Relaxed structures from a DFT study of interstitial H near the interface of amorphous HfO2 on amorphous InGa3Zn2O8

They can include metastable forms and reference structures, such as a clean host or a free molecule. Learned potentials proposed many of the starting structures, and made any amorphous part.

A periodic cell (Ga30HHf40In10O160Zn20, net moment 1 μB), relaxed in r2SCAN:
261
Lattice="11 0 0 0 11 0 0 0 25.96" pbc="T T T"
Ga 0.871 4.842 0.206
O 0.65 1.328 0.362
Ga 1.831 9.344 0.54
O 4.279 10.983 0.642
O 4.527 5.727 0.679
O 0.621 7.975 0.751
O 10.27 5.816 0.946
O 3.48 8.45 0.884
Zn 4.77 1.879 1.006
In 9.746 2.435 1.103
O 7.676 9.957 1.314
Zn 7.284 0.849 1.733
O 1.844 5.49 1.684
O 7.182 5.867 1.708
Zn 7.086 7.968 1.803
In 9.773 9.829 1.842
O 1.019 10.338 1.909
Ga 1.403 1.278 2.129
O 6.234 2.602 2.129
Zn 5.752 4.554 2.128
Ga 4.505 9.768 2.087
O 3.156 2.016 2.174
Ga 0.512 6.764 2.265
O 9.069 7.788 2.298
O 0.585 3.024 2.376
O 9.329 0.86 2.475
O 8.876 3.708 2.543
Ga 8.9 5.586 2.527
In 3.473 6.762 2.454
Zn 2.65 3.828 2.706
O 5.233 8.068 2.846
O 5.759 0.045 2.985
O 1.708 7.853 3.14
O 4.255 4.907 3.359
O 3.325 10.155 3.45
Zn 7.576 2.812 3.65
O 10.594 5.782 3.553
Zn 4.044 0.989 3.711
Ga 1.489 9.653 3.731
Ga 0.186 4.06 3.894
O 1.173 0.741 4.047
O 10.316 9.636 3.984
O 8.169 6.053 4.265
In 10.087 0.791 4.522
In 9.074 7.94 4.485
Ga 6.743 10.638 4.473
O 1.921 4.266 4.555
Ga 5.45 7.872 4.711
O 7.109 8.869 4.659
O 8.009 0.981 4.93
O 3.468 6.897 4.869
O 10.237 2.964 5.027
O 6.577 3.565 5.063
Ga 3.487 5.049 5.168
O 3.688 1.95 5.27
Ga 7.215 5.181 5.532
O 1.627 9.317 5.596
O 5.89 6.422 5.714
O 5.885 0.201 6.001
In 1.912 1.208 6.025
Ga 2.764 8.019 6.134
Zn 5.068 2.886 6.165
O 4.583 8.674 6.353
O 9.735 7.894 6.457
O 10.819 0.317 6.56
Zn 0.016 9.31 6.688
Ga 7.46 1.083 6.779
Ga 10.456 3.385 6.803
O 4.085 4.514 6.848
Ga 4.751 10.354 7.143
O 1.08 2.657 7.298
O 10.533 5.141 7.28
O 7.928 5.183 7.259
O 3.044 -0.001 7.419
Zn 5.664 7.21 7.42
O 6.311 2.31 7.568
O 9.101 2.297 7.57
Ga 9.123 6.598 7.613
O 2.045 7.43 7.725
O 8.318 10.733 7.804
Ga 9.934 0.614 8.226
Zn 0.941 5.868 8.25
O 7.402 7.626 8.265
In 7.703 3.591 8.65
O 0.389 9.819 8.673
O 5.775 10.383 8.662
Ga 4.218 4.643 8.781
O 4.557 6.624 8.899
Ga 7.458 9.402 8.891
Ga 2.201 10.314 8.915
Zn 1.773 2.619 9.014
Zn 5.458 1.519 9.183
O 3.774 2.848 9.169
O 10.203 6.891 9.209
Ga 2.858 7.374 9.466
O 6.03 4.588 9.632
O 2.363 5.454 9.598
O 3.47 9.159 9.602
O 1.961 0.755 9.995
Ga 10.722 8.67 10.011
O 9.905 1.001 10.067
O 7.195 2.005 10.052
In 6.339 6.631 10.199
O 8.958 9.305 10.169
O 8.871 4.152 10.443
O 6.445 8.82 10.536
O 1.337 7.841 10.624
O 1.098 3.118 10.745
Ga 9.561 5.869 10.671
Ga 4.882 9.888 10.679
O 4.869 0.716 10.834
Ga 8.295 0.9 11.027
Zn 0.487 0.435 11.153
In 3.312 1.983 11.225
O 8.156 6.835 11.24
Ga 1.819 4.774 11.367
Zn 7.145 3.454 11.462
O 3.51 4.022 11.7
O 10.996 5.338 11.678
Ga 7.977 8.759 11.739
O 5.064 6.704 11.869
O 0.093 9.618 11.909
In 10.213 3.143 11.967
O 7.748 10.639 12.258
O 4.522 9.397 12.409
O 8.252 2.099 12.511
Ga 4.689 5.087 12.515
Ga 1.119 8.057 12.515
O 10.888 1.292 12.812
O 2.73 0.942 12.94
O 6.207 4.135 12.913
O 2.124 6.353 12.861
Zn 5.677 8.067 13.194
O 1.276 3.719 13.317
O 10.571 7.4 13.417
O 7.587 8.217 13.457
Zn 10.306 10.413 13.474
Zn 3.419 10.237 13.617
O 9.701 4.218 13.773
Hf 0.268 5.527 13.844
Hf 7.376 0.804 14.072
Hf 1.443 1.933 14.088
O 2.075 8.645 14.103
O 4.33 5.251 14.391
Zn 8.841 7.277 14.56
O 5.651 2.034 14.681
Hf 3.168 6.922 14.715
O 8.887 10.668 14.773
Hf 5.825 4.03 14.957
O 4.898 7.961 14.979
O 0.529 10.91 15.099
O 8.371 2.127 15.346
O 6.08 10.637 15.266
O 7.439 5.082 15.433
O 1.667 5.651 15.381
O 2.884 2.358 15.53
O 3.31 10.553 15.537
O 10.097 5.937 15.613
O 0.143 2.376 15.661
Hf 9.273 3.987 15.777
Hf 9.882 0.862 16.116
Hf 4.555 1.009 16.097
Hf 1.56 9.504 16.143
O 7.817 7.67 16.282
Hf 6.112 8.911 16.428
O 2.648 7.68 16.616
O 10.948 8.149 16.688
O 5.504 4.068 16.969
O 10.985 4.168 17.123
Hf 0.696 6.26 17.07
Hf 1.791 3.04 17.153
Hf 6.994 5.856 17.44
O 5.412 7.234 17.536
O 10.126 10.427 17.533
O 5.942 1.246 17.584
O 8.458 4.37 17.623
Hf 9.141 8.525 17.757
O 7.501 9.75 17.831
O 9.482 1.89 17.896
O 3.523 1.984 17.911
O 4.937 9.752 17.935
O 2.167 10.127 17.89
O 2.203 4.86 18.029
Hf 3.662 8.099 18.441
O 1.031 1.762 18.492
Hf 5.349 2.916 18.7
O 8.262 6.888 18.686
Hf 9.989 3.707 18.9
O 10.739 5.819 18.906
O 1.638 7.554 18.99
Hf 6.407 10.973 19.207
Hf 2.69 0.542 19.305
Hf 10.079 0.472 19.263
O 6.2 4.996 19.27
O 10.126 8.492 19.542
H 7.062 4.981 19.733
O 3.81 6.482 19.708
O 6.944 2.169 19.763
Hf 1.758 5.658 19.915
O 4.65 0.947 19.979
O 3.245 9.454 20.097
O 8.36 10.839 20.11
O 8.715 4.574 20.197
O 0.791 10.852 20.195
O 0.674 3.934 20.288
O 4.361 3.503 20.386
Hf 9.473 6.528 20.442
O 9.81 2.145 20.498
Hf 0.973 8.819 20.533
O 6.154 9.765 20.924
O 2.388 1.729 21.077
Hf 4.69 5.364 21.246
O 0.408 6.831 21.266
O 8.064 7.693 21.305
Hf 7.687 3.165 21.361
Hf 0.556 2.338 21.542
O 2.621 5.561 21.751
Hf 8.119 9.635 21.807
O 6.65 4.871 21.897
Hf 4.375 9.069 21.86
O 10.289 9.503 21.919
Hf 4.242 2.03 21.965
O 5.317 7.196 22.016
O 2.291 8.443 22.152
O 9.15 5.662 22.413
O 6.264 2.121 22.499
O 4.218 10.988 22.493
O 4.249 3.977 22.89
Hf 7.261 6.649 22.924
O 8.735 2.788 23.029
O 0.476 3.506 23.124
Hf 1.618 6.766 23.089
O 0.446 0.944 23.204
O 7.263 8.674 23.49
O 8.684 10.757 23.487
Hf 10.677 10.161 23.748
Hf 9.633 4.426 23.938
O 0.288 8.194 23.938
O 3.169 1.724 23.996
O 4.308 8.941 23.995
Hf 7.112 2.181 24.447
O 5.82 5.951 24.421
O 3.127 6.37 24.364
O 0.32 5.793 24.522
Hf 3.92 10.876 24.548
O 6.073 0.289 24.668
Hf 1.273 2.191 24.656
O 8.531 6.461 24.683
Hf 4.149 4.475 24.806
O 1.92 10.273 24.923
O 8.013 3.911 25.112
Hf 7.503 9.951 25.156
Hf 4.655 7.456 25.337
O 5.411 2.979 25.391
Hf 10.19 7.365 25.414
O 10.679 3.49 25.526
O 2.333 3.83 25.462
O 9.614 9.408 25.517
Zn 7.179 5.489 25.816
O 8.218 1.243 25.881
O 6.334 8.344 25.937

A periodic cell (Ga30HHf40In10O160Zn20, charge -1), relaxed in r2SCAN:
261
Lattice="11 0 0 0 11 0 0 0 25.96" pbc="T T T"
O 6.289 8.336 0.016
Ga 0.854 4.865 0.178
O 0.612 1.312 0.374
Ga 1.798 9.321 0.549
O 4.49 5.744 0.746
O 4.225 10.978 0.675
O 0.562 7.983 0.77
O 10.222 5.831 0.948
O 3.445 8.445 0.917
Zn 4.721 1.884 0.967
In 9.706 2.436 1.087
O 7.639 9.948 1.349
Zn 7.235 0.844 1.708
O 1.794 5.486 1.695
O 7.172 5.856 1.666
Zn 7.059 7.952 1.798
In 9.741 9.818 1.823
O 1.006 10.332 1.931
Zn 5.68 4.579 2.021
Ga 1.373 1.27 2.12
O 6.168 2.614 2.141
Ga 4.469 9.754 2.096
O 3.125 2.013 2.181
Ga 0.469 6.767 2.258
O 9.03 7.787 2.336
O 0.559 3.005 2.397
In 3.44 6.753 2.445
O 9.321 0.853 2.475
Ga 8.871 5.59 2.498
O 8.87 3.707 2.564
Zn 2.604 3.829 2.692
O 5.21 8.063 2.869
O 5.735 0.048 2.993
O 1.675 7.836 3.161
O 4.221 4.885 3.371
O 3.315 10.147 3.486
Zn 7.497 2.871 3.603
O 10.558 5.786 3.56
Zn 4.029 1 3.695
Ga 1.473 9.643 3.73
Ga 0.141 4.061 3.882
O 10.288 9.635 3.997
O 1.155 0.736 4.062
O 8.131 6.044 4.259
In 10.065 0.795 4.496
In 9.047 7.931 4.481
Ga 6.728 10.631 4.464
O 1.875 4.257 4.57
Ga 5.429 7.857 4.713
O 7.084 8.868 4.701
O 8.003 0.952 4.938
O 3.456 6.886 4.876
O 10.224 2.958 5.037
O 6.595 3.537 5.114
Ga 3.451 5.034 5.153
O 3.671 1.959 5.266
Ga 7.204 5.177 5.541
O 1.606 9.31 5.598
O 5.877 6.416 5.727
O 5.853 0.226 5.976
In 1.89 1.228 6.008
Ga 2.743 8.013 6.123
Zn 5.047 2.887 6.174
O 4.56 8.676 6.346
O 9.726 7.884 6.448
O 10.801 0.322 6.553
Zn 10.99 9.315 6.669
Ga 7.438 1.093 6.759
Ga 10.438 3.39 6.802
O 4.056 4.516 6.838
Ga 4.729 10.365 7.113
O 1.05 2.641 7.309
O 10.533 5.136 7.299
O 7.939 5.178 7.261
O 3.023 0.009 7.39
Zn 5.652 7.228 7.416
O 6.303 2.31 7.574
O 9.082 2.308 7.57
Ga 9.116 6.604 7.619
O 2.031 7.419 7.711
O 8.305 10.747 7.78
Ga 9.919 0.625 8.205
O 7.402 7.636 8.229
Zn 0.927 5.872 8.28
O 5.771 10.389 8.613
In 7.687 3.596 8.67
O 0.385 9.812 8.652
Ga 4.201 4.66 8.771
O 4.545 6.651 8.886
Ga 7.444 9.411 8.854
Ga 2.188 10.328 8.892
Zn 1.769 2.654 9.012
O 3.768 2.861 9.143
Zn 5.463 1.528 9.178
O 10.203 6.898 9.205
Ga 2.85 7.384 9.447
O 6.008 4.618 9.569
O 2.371 5.458 9.595
O 3.459 9.172 9.564
O 1.945 0.771 9.959
O 9.911 1 10.035
Ga 10.72 8.689 10.014
O 7.177 2.041 10.086
O 8.947 9.326 10.124
In 6.329 6.633 10.187
O 8.866 4.157 10.434
O 6.43 8.829 10.481
O 1.341 7.837 10.595
Ga 9.562 5.866 10.674
Ga 4.866 9.884 10.664
O 4.834 0.706 10.777
O 1.145 3.14 10.755
Ga 8.312 0.928 11.017
Zn 0.494 0.449 11.141
In 3.307 2.001 11.202
O 8.154 6.854 11.177
Ga 1.851 4.806 11.417
Zn 7.227 3.467 11.55
O 3.55 4.03 11.682
O 10.985 5.324 11.678
Ga 7.959 8.803 11.685
O 5.082 6.692 11.86
O 0.091 9.609 11.85
In 10.279 3.147 12.024
O 7.704 10.676 12.215
O 4.517 9.367 12.377
O 8.355 2.103 12.499
Ga 4.732 5.074 12.529
Ga 1.147 8.046 12.492
O 10.983 1.295 12.81
O 2.116 6.327 12.815
O 2.809 0.934 12.911
O 6.237 4.134 12.965
Zn 5.696 8.063 13.193
O 1.284 3.72 13.327
O 10.594 7.413 13.387
O 7.6 8.236 13.372
Zn 10.392 10.417 13.471
Zn 3.477 10.227 13.633
O 9.704 4.213 13.794
Hf 0.254 5.528 13.87
Hf 7.43 0.804 14.1
Hf 1.572 1.933 14.106
O 2.113 8.629 14.055
O 4.299 5.255 14.372
Zn 8.93 7.457 14.532
O 5.746 2.032 14.698
Hf 3.182 6.94 14.72
O 8.952 10.686 14.742
Hf 5.74 4.027 15.042
O 4.923 7.96 14.966
O 0.575 10.835 15.031
O 8.478 2.144 15.34
O 6.144 10.618 15.265
O 1.657 5.681 15.367
O 3.047 2.458 15.476
O 3.327 10.592 15.516
O 7.322 5.083 15.57
O 10.065 5.969 15.598
O 0.405 2.223 15.75
Hf 9.128 4.107 15.803
Hf 9.964 0.872 16.117
Hf 4.618 1.005 16.11
O 7.965 7.92 16.138
Hf 1.573 9.476 16.155
Hf 6.177 8.865 16.436
O 2.708 7.69 16.596
O 0.006 8.12 16.675
O 5.417 3.934 17.021
O 10.947 4.135 17.044
Hf 1.842 3.027 17.139
Hf 0.671 6.212 17.094
O 5.479 7.173 17.533
O 10.198 10.395 17.477
O 5.964 1.198 17.613
O 8.429 4.276 17.694
Hf 9.163 8.527 17.721
Hf 6.832 5.619 17.814
O 9.514 1.811 17.906
O 3.519 1.892 17.868
O 4.981 9.692 17.95
O 7.533 9.742 17.879
O 2.23 10.099 17.864
O 2.164 4.862 18.011
Hf 3.672 8.087 18.45
O 1.076 1.819 18.524
O 8.219 6.894 18.642
Hf 5.291 2.827 18.809
Hf 10.061 3.628 18.904
O 10.711 5.777 18.904
O 1.63 7.542 18.981
Hf 6.418 10.928 19.229
Hf 10.072 0.38 19.276
Hf 2.683 0.511 19.295
O 6.036 4.763 19.415
O 10.116 8.505 19.531
O 3.81 6.451 19.667
O 6.907 2.093 19.831
Hf 1.737 5.66 19.933
O 4.63 0.912 19.987
O 3.28 9.411 20.101
O 0.83 10.772 20.067
O 8.35 10.826 20.139
O 8.811 4.441 20.209
O 0.727 3.911 20.31
O 4.176 3.41 20.425
Hf 9.322 6.498 20.422
O 9.916 2.042 20.478
Hf 0.926 8.788 20.55
H 7.417 6.334 20.847
O 6.167 9.713 20.934
O 2.353 1.586 21.135
Hf 4.712 5.28 21.168
Hf 7.606 3.252 21.342
O 0.375 6.797 21.276
Hf 0.575 2.328 21.557
O 2.644 5.587 21.741
O 8.594 7.916 21.713
Hf 4.377 9.035 21.865
O 10.414 9.731 21.922
Hf 8.111 9.764 21.905
Hf 4.209 1.977 22
O 5.297 7.16 21.97
O 6.511 4.737 22.108
O 2.284 8.424 22.157
O 9.094 5.533 22.387
O 6.21 2.042 22.534
O 4.218 10.94 22.531
Hf 7.245 6.689 22.734
O 4.148 3.911 22.893
O 8.674 2.764 23.001
O 0.466 3.514 23.149
Hf 1.595 6.755 23.062
O 0.455 0.985 23.263
O 7.064 8.772 23.481
O 8.699 10.78 23.588
Hf 10.727 10.188 23.785
Hf 9.606 4.391 23.897
O 0.26 8.196 23.923
O 4.239 8.905 24.02
O 3.153 1.685 24.051
Hf 7.085 2.192 24.433
O 5.754 5.944 24.442
O 3.076 6.348 24.4
O 0.295 5.793 24.521
O 8.497 6.519 24.614
Hf 3.899 10.841 24.564
O 6.04 0.296 24.743
Hf 1.262 2.216 24.686
Hf 4.132 4.479 24.755
O 1.874 10.247 24.938
O 8.011 3.908 25.122
Hf 7.458 9.922 25.156
Hf 4.632 7.431 25.329
O 5.391 3.002 25.412
Hf 10.149 7.356 25.371
O 2.333 3.836 25.498
O 10.67 3.499 25.551
O 9.578 9.389 25.559
Zn 7.189 5.534 25.738
O 8.179 1.28 25.926

A periodic cell (Ga30HHf40In10O160Zn20, charge -1), relaxed in r2SCAN:
261
Lattice="11 0 0 0 11 0 0 0 25.96" pbc="T T T"
O 6.208 8.406 0.027
Ga 0.886 4.842 0.126
O 0.669 1.332 0.403
Ga 1.792 9.363 0.554
O 4.252 10.978 0.697
O 4.494 5.725 0.762
O 10.268 5.835 0.918
O 0.44 8.121 0.859
O 3.411 8.439 0.919
Zn 4.78 1.877 0.963
In 9.789 2.444 1.106
O 7.713 9.936 1.308
O 1.814 5.5 1.642
Zn 7.311 0.829 1.695
O 7.172 5.84 1.695
Zn 7.066 7.952 1.761
In 9.8 9.782 1.806
Zn 5.679 4.564 2.025
O 1.072 10.37 1.965
Ga 1.434 1.281 2.148
O 6.222 2.614 2.123
Ga 4.496 9.75 2.1
O 3.179 2.028 2.191
Ga 0.497 6.763 2.242
O 0.604 3.018 2.405
O 8.997 7.753 2.352
O 9.361 0.842 2.47
Ga 8.887 5.619 2.517
In 3.458 6.745 2.461
O 8.922 3.727 2.561
Zn 2.617 3.841 2.691
O 5.223 8.06 2.863
O 5.785 0.045 2.976
O 1.706 7.83 3.15
O 4.232 4.881 3.384
O 10.588 5.798 3.547
O 3.364 10.143 3.514
Zn 7.537 2.889 3.59
Zn 4.074 1.002 3.704
Ga 1.517 9.639 3.737
Ga 0.145 4.068 3.886
O 10.31 9.618 3.977
O 1.184 0.748 4.084
O 8.176 6.026 4.298
In 10.089 0.78 4.494
In 9.05 7.937 4.491
Ga 6.75 10.635 4.466
O 1.882 4.269 4.569
Ga 5.437 7.864 4.715
O 7.089 8.869 4.71
O 8.029 0.944 4.944
O 3.467 6.884 4.885
O 10.234 2.957 5.038
O 6.619 3.53 5.107
Ga 3.459 5.031 5.163
O 3.69 1.973 5.265
Ga 7.211 5.172 5.555
O 1.611 9.297 5.598
O 5.889 6.418 5.723
O 5.861 0.236 5.968
In 1.905 1.258 6.019
Ga 2.75 8.007 6.132
Zn 5.068 2.893 6.175
O 4.565 8.679 6.348
O 9.724 7.895 6.46
O 10.81 0.326 6.557
Zn 0.001 9.318 6.676
Ga 7.452 1.101 6.76
Ga 10.432 3.394 6.806
O 4.072 4.518 6.844
Ga 4.732 10.374 7.104
O 1.051 2.659 7.32
O 10.524 5.142 7.298
O 7.928 5.18 7.283
O 3.023 0.015 7.392
Zn 5.648 7.221 7.416
O 6.311 2.311 7.579
O 9.084 2.31 7.581
Ga 9.106 6.611 7.625
O 2.021 7.423 7.714
O 8.307 10.751 7.786
Ga 9.925 0.62 8.213
O 7.393 7.641 8.232
Zn 0.913 5.876 8.289
O 5.77 10.397 8.606
In 7.682 3.597 8.691
O 0.374 9.827 8.657
Ga 4.196 4.662 8.779
O 4.533 6.655 8.886
Ga 7.432 9.417 8.854
Ga 2.183 10.341 8.896
Zn 1.754 2.666 9.03
O 3.758 2.864 9.144
Zn 5.461 1.525 9.176
O 10.188 6.9 9.214
Ga 2.837 7.389 9.449
O 5.997 4.623 9.577
O 2.358 5.463 9.6
O 3.448 9.178 9.566
O 1.933 0.778 9.971
O 9.906 1.008 10.047
Ga 10.702 8.7 10.016
O 7.159 2.053 10.107
O 8.927 9.334 10.125
In 6.316 6.638 10.19
O 8.845 4.16 10.456
O 6.409 8.831 10.484
O 1.324 7.847 10.59
Ga 9.544 5.869 10.685
Ga 4.847 9.885 10.678
O 4.822 0.705 10.771
O 1.145 3.147 10.78
Ga 8.299 0.931 11.016
Zn 0.487 0.456 11.162
In 3.309 2.012 11.201
O 8.139 6.863 11.185
Ga 1.849 4.825 11.431
Zn 7.218 3.477 11.591
O 3.549 4.039 11.687
O 10.96 5.313 11.689
Ga 7.939 8.812 11.691
O 0.063 9.612 11.843
O 5.078 6.683 11.87
In 10.278 3.139 12.042
O 7.679 10.684 12.212
O 4.492 9.374 12.389
O 8.357 2.1 12.507
Ga 1.126 8.049 12.486
Ga 4.737 5.067 12.551
O 0.004 1.298 12.848
O 2.09 6.331 12.793
O 2.837 0.959 12.928
O 6.22 4.113 13.021
Zn 5.68 8.066 13.185
O 1.288 3.737 13.357
O 10.566 7.42 13.386
O 7.585 8.247 13.382
Zn 10.348 10.403 13.466
Zn 3.446 10.223 13.656
O 9.699 4.183 13.824
Hf 0.22 5.535 13.872
O 2.094 8.633 14.034
Hf 7.408 0.832 14.1
Hf 1.611 1.964 14.116
O 4.263 5.266 14.379
Zn 8.921 7.477 14.541
Hf 3.16 6.962 14.711
O 8.891 10.676 14.738
O 5.737 2.041 14.757
O 4.915 7.973 14.955
O 0.477 10.722 15.042
Hf 5.65 4.017 15.118
O 6.102 10.629 15.244
O 8.491 2.135 15.343
O 1.611 5.75 15.338
O 3.088 2.513 15.5
O 3.223 10.625 15.531
O 7.267 5.054 15.624
O 10.021 5.952 15.606
O 0.496 2.094 15.805
Hf 9.083 4.1 15.821
Hf 9.95 0.828 16.113
Hf 4.601 0.964 16.149
O 7.966 7.896 16.163
Hf 1.531 9.449 16.187
Hf 6.178 8.882 16.404
O 2.729 7.727 16.579
O 10.978 8.086 16.727
O 10.915 4.071 17.034
O 5.355 4.009 17.105
Hf 0.628 6.163 17.101
Hf 1.843 2.963 17.168
O 5.508 7.236 17.529
O 10.163 10.367 17.498
O 5.922 1.295 17.625
O 8.42 4.28 17.746
O 2.159 4.87 17.84
Hf 6.844 5.646 17.821
Hf 9.135 8.498 17.759
O 4.933 9.811 17.834
O 3.471 1.813 17.878
O 9.538 1.81 17.885
O 7.508 9.752 17.862
O 2.119 10.059 17.938
Hf 3.712 8.137 18.427
O 1.058 1.753 18.611
O 8.241 6.858 18.702
Hf 5.186 2.913 18.898
Hf 10.023 3.634 18.932
O 10.731 5.723 18.914
O 1.722 7.425 18.997
Hf 6.467 0.016 19.178
Hf 10.13 0.404 19.263
Hf 2.676 0.489 19.341
O 6.159 4.768 19.476
O 10.172 8.42 19.537
O 6.991 2.061 19.716
O 4.007 6.654 19.722
O 3.619 4.01 19.863
Hf 1.993 5.447 19.856
O 4.637 1.068 20.036
O 3.305 9.474 20.084
O 8.398 10.787 20.092
O 0.818 10.77 20.234
O 0.737 3.897 20.317
O 8.863 4.497 20.355
O 9.924 2.047 20.45
Hf 9.496 6.478 20.483
Hf 1.008 8.705 20.47
O 6.131 9.771 20.85
H 5.415 3.209 20.938
O 2.448 1.635 21.149
Hf 4.769 5.279 21.137
Hf 7.45 3.258 21.266
O 0.407 6.801 21.297
O 8.073 7.688 21.333
Hf 0.617 2.266 21.502
O 2.723 5.67 21.747
Hf 4.405 8.988 21.843
Hf 8.08 9.643 21.784
O 10.227 9.467 21.926
Hf 4.313 1.896 22.032
O 5.31 7.152 22.034
O 6.639 4.935 22.072
O 2.31 8.451 22.123
O 6.301 1.977 22.604
O 9.156 5.776 22.578
O 4.309 10.911 22.556
O 4.202 3.883 22.815
O 8.687 2.802 22.878
Hf 7.223 6.709 22.968
Hf 1.638 6.778 23.04
O 0.545 3.44 23.108
O 0.448 0.918 23.224
O 7.056 8.773 23.423
O 8.64 10.754 23.491
Hf 10.639 10.148 23.712
Hf 9.716 4.284 23.775
O 0.358 8.225 23.975
O 4.232 8.87 24.02
O 3.23 1.662 24.055
Hf 7.166 2.206 24.444
O 3.087 6.303 24.411
O 0.306 5.788 24.485
O 5.77 5.934 24.489
Hf 3.957 10.803 24.593
Hf 1.319 2.12 24.668
Hf 4.147 4.444 24.701
O 6.098 0.303 24.807
O 8.353 6.853 24.814
O 8.084 3.992 25.002
O 1.938 10.316 24.972
Hf 7.488 9.891 25.126
O 5.455 3.023 25.395
Hf 4.59 7.411 25.37
Hf 10.185 7.351 25.364
O 10.705 3.469 25.494
O 2.356 3.794 25.45
O 9.607 9.439 25.488
Zn 7.245 5.512 25.784
O 8.271 1.339 25.924
